Relaxed structures: Fm-3m Al(110) on Cmcm BaCu4S3(011)

6 cells of Al(110) on 1 of BaCu4S3(011), with [001] along [100]; the film is strained by +3.5% and −1.3% in the plane and −0.4% along its normal. The learned potential PET-MAD placed the film on the substrate, for up to three pairs of terminations. DFT then relaxed up to 6 Å on each side of the interface, with the rest of the substrate held and the rest of the film rigid, and the same atoms of each slab alone.

The interface (Al54Ba12Cu48S36), relaxed in r2SCAN+rVV10:
150
Lattice="3.9271 0 0 0 17.4727 0 0 0 50.4" pbc="T T F"
S 3.926 16.684 6.919
S 1.961 13.079 6.976
Cu 1.958 15.527 6.999
Cu 3.924 14.066 7.096
S 0.043 3.868 7.386
Cu 0.033 6.077 7.575
Cu 2.007 4.534 8.118
Ba 1.966 1.136 8.441
S 0.027 7.955 8.639
Ba 1.986 10.475 8.757
Cu 1.956 13.907 9.104
Cu 0.002 15.836 9.058
Cu 1.991 6.909 9.246
Cu 0.062 4.926 9.702
S 0.017 12.422 10.164
S 1.965 15.871 10.207
S 0.005 1.511 10.869
S 2.015 5.187 10.949
Cu 1.98 12.669 11.418
Cu 3.885 3.587 11.668
Cu 0.01 10.682 11.655
S 1.973 9.51 11.792
Cu 1.964 1.686 11.997
Ba 0 7.228 12.554
Ba 0 16.042 12.609
Cu 1.964 4.112 13.166
S 1.964 13.684 13.402
Cu 0 12.591 13.529
Cu 0 2.18 13.64
Cu 1.964 10.878 13.612
S 1.964 0.769 14.163
S 0 4.357 14.239
S 1.964 7.269 15.041
S 0 10.856 15.117
Cu 1.964 9.445 15.641
Cu 0 0.747 15.668
Cu 1.964 16.507 15.751
S 0 15.414 15.878
Cu 0 7.514 16.114
Ba 1.964 4.397 16.726
Ba 1.964 13.056 16.671
Cu 0 9.939 17.283
S 0 2.039 17.519
Cu 1.964 0.946 17.647
Cu 0 16.706 17.73
Cu 1.964 8.008 17.757
S 0 6.597 18.28
S 1.964 10.184 18.356
S 0 13.096 19.159
S 1.964 16.683 19.234
Cu 1.964 6.575 19.785
Cu 0 15.273 19.758
Cu 0 4.862 19.868
S 1.964 3.768 19.996
Cu 1.964 13.341 20.231
Ba 0 1.411 20.788
Ba 0 10.225 20.843
Cu 1.964 15.767 21.4
S 1.964 7.867 21.636
Cu 1.964 5.06 21.847
Cu 0 6.774 21.764
Cu 0 13.835 21.874
S 1.964 12.425 22.398
S 0 16.012 22.473
S 1.964 1.451 23.276
S 0 5.038 23.351
Cu 1.964 3.627 23.875
Cu 0 12.402 23.902
Cu 1.964 10.689 23.985
S 0 9.596 24.113
Cu 0 1.696 24.349
Ba 1.964 7.238 24.905
Ba 1.964 16.052 24.961
Cu 0.069 4.098 25.438
Cu 1.959 12.587 25.844
S 3.886 13.722 25.776
Cu 0.108 10.825 25.931
Cu 1.957 1.903 26.24
S 0.013 0.669 26.525
S 2.043 4.197 26.452
S 3.903 7.378 27.373
S 1.589 11.011 27.595
Cu 3.087 9.384 27.776
Cu 1.898 7.188 28.405
Cu 1.213 0.294 28.466
Ba 0.162 3.895 28.782
Ba 3.509 13.07 28.929
S 1.41 15.519 28.907
Cu 1.115 9.603 29.455
S 2.116 1.815 29.889
Cu 3.25 16.419 29.954
S 2.309 5.895 30.21
S 3.091 9.677 30.532
Cu 0.901 0.491 31.331
Cu 1.157 15.367 31.293
Cu 0.508 6.573 31.363
Al 2.822 2.181 32.184
Al 2.989 13.846 32.339
Al 2.77 4.987 32.407
Al 2.877 8.16 32.45
Al 2.952 11.095 32.437
Al 2.986 16.752 32.409
Al 0.876 3.663 33.71
Al 0.937 0.855 33.761
Al 0.888 6.626 33.769
Al 0.971 9.551 33.811
Al 0.988 12.391 33.776
Al 1.014 15.269 33.76
Al 2.945 16.794 35.142
Al 2.903 2.26 35.16
Al 2.88 5.117 35.162
Al 2.916 8.04 35.196
Al 2.937 10.989 35.216
Al 2.956 13.862 35.151
Al 0.975 0.787 36.567
Al 0.946 3.694 36.588
Al 0.955 6.572 36.58
Al 0.963 9.519 36.586
Al 0.975 12.432 36.591
Al 0.977 15.341 36.552
Al 2.928 2.236 37.998
Al 2.928 5.148 37.998
Al 2.928 8.06 37.998
Al 2.928 10.972 37.998
Al 2.928 13.885 37.998
Al 2.928 16.797 37.998
Al 0.962 0.776 39.42
Al 0.962 3.688 39.42
Al 0.962 6.601 39.42
Al 0.962 9.513 39.42
Al 0.962 12.425 39.42
Al 0.962 15.337 39.42
Al 2.927 2.23 40.786
Al 2.927 5.142 40.786
Al 2.927 8.054 40.786
Al 2.927 10.966 40.786
Al 2.927 13.879 40.786
Al 2.927 16.791 40.786
Al 0.963 0.77 42.248
Al 0.963 3.683 42.248
Al 0.963 6.595 42.248
Al 0.963 9.507 42.248
Al 0.963 12.419 42.248
Al 0.963 15.331 42.248
Al 2.926 2.225 43.547
Al 2.926 5.137 43.547
Al 2.926 8.049 43.547
Al 2.926 10.961 43.547
Al 2.926 13.873 43.547
Al 2.926 16.785 43.547

The strained slab of Fm-3m Al(110) alone (Al54), relaxed in r2SCAN+rVV10:
54
Lattice="3.9271 0 0 0 17.4727 0 0 0 25.6" pbc="T T F"
Al 2.94 2.254 7.187
Al 2.94 5.166 7.187
Al 2.94 8.078 7.187
Al 2.94 10.99 7.187
Al 2.94 13.902 7.187
Al 2.94 16.814 7.187
Al 0.976 0.797 8.51
Al 0.976 3.71 8.51
Al 0.976 6.622 8.51
Al 0.976 9.534 8.509
Al 0.976 12.446 8.51
Al 0.976 15.358 8.51
Al 2.94 2.253 9.956
Al 2.94 5.165 9.956
Al 2.94 8.078 9.956
Al 2.94 10.99 9.956
Al 2.94 13.902 9.956
Al 2.94 16.814 9.957
Al 0.976 0.797 11.359
Al 0.976 3.709 11.359
Al 0.976 6.621 11.359
Al 0.976 9.533 11.359
Al 0.976 12.445 11.359
Al 0.976 15.357 11.359
Al 2.94 2.253 12.796
Al 2.94 5.165 12.796
Al 2.94 8.077 12.796
Al 2.94 10.989 12.796
Al 2.94 13.902 12.796
Al 2.94 16.814 12.796
Al 0.974 0.793 14.218
Al 0.974 3.705 14.218
Al 0.974 6.617 14.218
Al 0.974 9.53 14.218
Al 0.974 12.442 14.218
Al 0.974 15.354 14.218
Al 2.939 2.247 15.584
Al 2.939 5.159 15.584
Al 2.939 8.071 15.584
Al 2.939 10.983 15.584
Al 2.939 13.896 15.584
Al 2.939 16.808 15.584
Al 0.975 0.787 17.046
Al 0.975 3.7 17.046
Al 0.975 6.612 17.046
Al 0.975 9.524 17.046
Al 0.975 12.436 17.046
Al 0.975 15.348 17.046
Al 2.938 2.242 18.345
Al 2.938 5.154 18.345
Al 2.938 8.066 18.345
Al 2.938 10.978 18.345
Al 2.938 13.89 18.345
Al 2.938 16.802 18.345
